Relaxed surfaces of CTa2Au2 (P-3m1)

Miller indices refer to the conventional cell with roughly a = 3.1 Å, c = 9.2 Å. A slab's termination, or an adsorbate's site, needn't be the most stable one. Unless it was free, the lattice is the bulk crystal's, which may come from another functional.

A (0001) slab (4 Au, 2 C and 4 Ta atoms), relaxed in r2SCAN:
10
Lattice="3.1424 0 0 -1.5712 2.7214 0 0 0 30.6937" pbc="T T F"
Au 0 1.814 7.465
Ta 1.571 0.907 9.627
C 0 0 10.829
Ta 0 1.814 12.02
Au 1.571 0.907 14.195
Au 0 1.814 16.499
Ta 1.571 0.907 18.674
C 0 0 19.865
Ta 0 1.814 21.067
Au 1.571 0.907 23.228
